Relaxed structures: C2221 Y3TaO7(010) on F-43m BN(110)

1 cell of Y3TaO7(010) on 6 of BN(110), with [001] along [001]; the film is strained by +2.8% and −2.7% in the plane and +0.4% along its normal. The learned potential PET-MAD placed the film on the substrate, for up to three pairs of terminations. DFT then relaxed up to 6 Å on each side of the interface, with the rest of the substrate held and the rest of the film rigid, and the same atoms of each slab alone.

The strained slab of C2221 Y3TaO7(010) alone (56 O, 8 Ta and 24 Y atoms), relaxed in r2SCAN+rVV10:
88
Lattice="0 7.2211 0 -7.6592 0 0 0 0 35.84" pbc="T T F"
O -2.67 5.294 6.539
Y -1.019 5.208 7.769
Y -4.32 5.376 7.77
O -6.499 5.292 8.548
O -4.176 0.126 8.809
O -1.165 3.237 8.806
O -4.274 3.386 8.807
O -1.064 7.198 8.808
O -2.668 5.292 9.368
Ta -2.639 3.434 9.981
Ta -2.699 7.149 9.982
Y -6.129 3.603 10.092
Y -6.868 6.982 10.09
O -2.669 1.682 10.822
O -6.498 1.682 11.177
O -4.245 3.657 11.361
O -1.41 3.832 11.446
O -1.091 6.928 11.361
O -6.497 5.293 11.48
O -3.922 6.75 11.45
Y -4.428 1.603 12.459
Y -0.91 1.761 12.46
Y -4.679 5.225 12.867
Y -0.658 5.358 12.866
O -2.669 1.684 13.816
O -0.171 0.21 13.936
O -5.173 3.151 13.931
O -2.667 5.291 13.924
O -4.931 0.057 14.015
O -0.403 3.307 14.017
O -6.499 5.292 14.55
Ta -6.482 3.48 15.295
Y -2.373 3.49 15.301
Ta -6.515 7.101 15.293
Y -2.965 7.097 15.297
O -6.499 1.682 16.061
O -0.394 3.67 16.578
O -5.122 3.817 16.62
O -0.201 6.761 16.627
O -4.943 6.917 16.577
O -2.667 1.681 16.662
O -2.666 5.295 16.777
Y -0.617 1.613 17.727
Y -4.721 1.75 17.729
Y -0.895 5.226 18.115
Y -4.445 5.358 18.112
O -6.499 1.684 19.068
O -4.001 0.21 19.188
O -1.344 3.151 19.183
O -6.497 5.291 19.176
O -1.101 0.057 19.267
O -4.233 3.307 19.269
O -2.67 5.292 19.802
Ta -2.653 3.48 20.547
Y -6.794 7.097 20.549
Ta -2.686 7.101 20.546
Y -6.202 3.49 20.553
O -2.67 1.682 21.314
O -4.223 3.67 21.83
O -1.114 6.917 21.829
O -6.497 1.681 21.914
O -1.292 3.817 21.872
O -4.031 6.761 21.879
O -6.496 5.295 22.029
Y -4.494 1.612 22.998
Y -0.841 1.751 22.998
Y -4.737 5.22 23.382
Y -0.6 5.364 23.379
O -0.089 0.216 24.394
O -2.668 1.681 24.392
O -5.244 3.147 24.398
O -4.91 0.04 24.49
O -0.427 3.323 24.49
O -2.667 5.291 24.674
O -6.499 5.292 25.015
Y -2.321 3.38 25.772
Y -3.02 7.203 25.773
Ta -6.466 3.546 25.871
Ta -6.532 7.037 25.869
O -6.499 1.681 26.476
O -0.445 3.606 27.039
O -4.976 3.726 27.031
O -0.364 6.86 27.027
O -4.895 6.98 27.04
O -2.671 1.681 27.341
Y -0.489 1.612 28.069
Y -4.85 1.752 28.071
O -6.5 1.682 29.317
